Relaxed point defects in ScHf8N11 (Cm)

Each is one defect in a periodic cell, named by the atoms that it adds and removes. Nearby atoms may have rearranged, and its site needn't be the most stable one. Unless it was free, the lattice is the bulk crystal's, which may come from another functional.

One interstitial He atom (HeHf40N55Sc5), relaxed in r2SCAN with the lattice free:
101
Lattice="5.2321 7.7847 -0.0238 -5.2321 7.7848 0.0243 -2.1145 0.0001 14.7675" pbc="T T T"
N -0.025 7.783 0.003
Hf -1.415 3.107 0.743
Hf -1.458 6.199 0.734
Hf 3.84 7.783 0.71
Hf -1.458 9.367 0.734
Hf -1.415 12.459 0.744
N -2.884 4.662 1.219
N 2.346 6.219 1.168
N -2.882 7.783 1.211
N 2.346 9.347 1.168
N -2.884 10.904 1.219
Sc 0.995 7.783 1.907
Sc 1.207 4.689 2.516
Sc -4.038 6.223 2.514
Sc -4.039 9.343 2.513
Sc 1.207 10.877 2.515
N -0.321 3.116 2.593
N -0.369 6.188 2.581
N -5.567 7.783 2.618
N -0.369 9.38 2.58
N -0.321 12.451 2.593
He 1.02 7.784 3.735
N -2.816 4.685 4.083
N 2.471 6.146 4.127
N -2.824 7.784 4.071
N 2.472 9.421 4.126
N -2.816 10.883 4.083
Hf -1.308 3.136 4.343
Hf -1.343 6.234 4.342
Hf 3.863 7.784 4.286
Hf -1.342 9.333 4.341
Hf -1.308 12.432 4.343
N -0.076 1.551 5.38
N -0.071 4.677 5.398
N -0.071 10.891 5.398
N -0.076 14.017 5.38
N -0.11 7.784 5.477
Hf -3.806 4.675 5.912
Hf 1.432 6.215 5.887
Hf -3.829 7.784 5.913
Hf 1.432 9.353 5.887
Hf -3.806 10.893 5.912
N -2.465 6.228 6.731
N 2.757 7.784 6.734
N -2.466 9.34 6.731
N -2.474 3.125 6.767
N -2.475 12.442 6.768
Hf -1.044 1.557 7.396
Hf -1.051 4.671 7.406
Hf -1.058 7.784 7.407
Hf -1.051 10.897 7.406
Hf -1.044 14.011 7.397
N 0.361 3.109 8.112
N 0.365 6.221 8.117
N -4.878 7.784 8.133
N 0.365 9.347 8.117
N 0.36 12.459 8.112
Hf 1.75 4.667 8.888
Hf -3.489 6.229 8.885
Hf 1.745 7.784 8.886
Hf -3.489 9.338 8.886
Hf 1.75 10.9 8.888
N -2.028 1.56 9.437
N -2.017 4.669 9.432
N -2.028 7.784 9.44
N -2.017 10.898 9.432
N -2.028 14.008 9.437
Hf -0.736 3.109 10.393
Hf -0.763 6.226 10.405
Hf -5.983 7.784 10.389
Hf -0.763 9.342 10.404
Hf -0.736 12.458 10.393
N 0.771 4.674 10.788
N -4.457 6.233 10.81
N 0.768 7.784 10.773
N -4.457 9.334 10.811
N 0.772 10.893 10.788
N -1.835 3.11 12.103
N -1.859 6.25 12.11
N 3.394 7.783 12.072
N -1.859 9.317 12.11
N -1.835 12.457 12.103
Hf -3.427 7.783 12.234
Hf -3.357 4.668 12.336
Hf 1.875 6.232 12.26
Hf 1.875 9.334 12.259
Hf -3.357 10.899 12.337
N 0.691 4.674 13.467
N -4.535 6.237 13.491
N 0.705 7.783 13.451
N -4.535 9.329 13.491
N 0.691 10.893 13.467
Hf -0.793 3.108 14.009
Hf -0.762 6.202 13.964
Hf -6.01 7.783 14.034
Hf -0.762 9.365 13.964
Hf -0.793 12.459 14.009
N -2.211 1.556 14.642
N -2.237 4.665 14.582
N -2.238 10.902 14.581
N -2.211 14.01 14.641
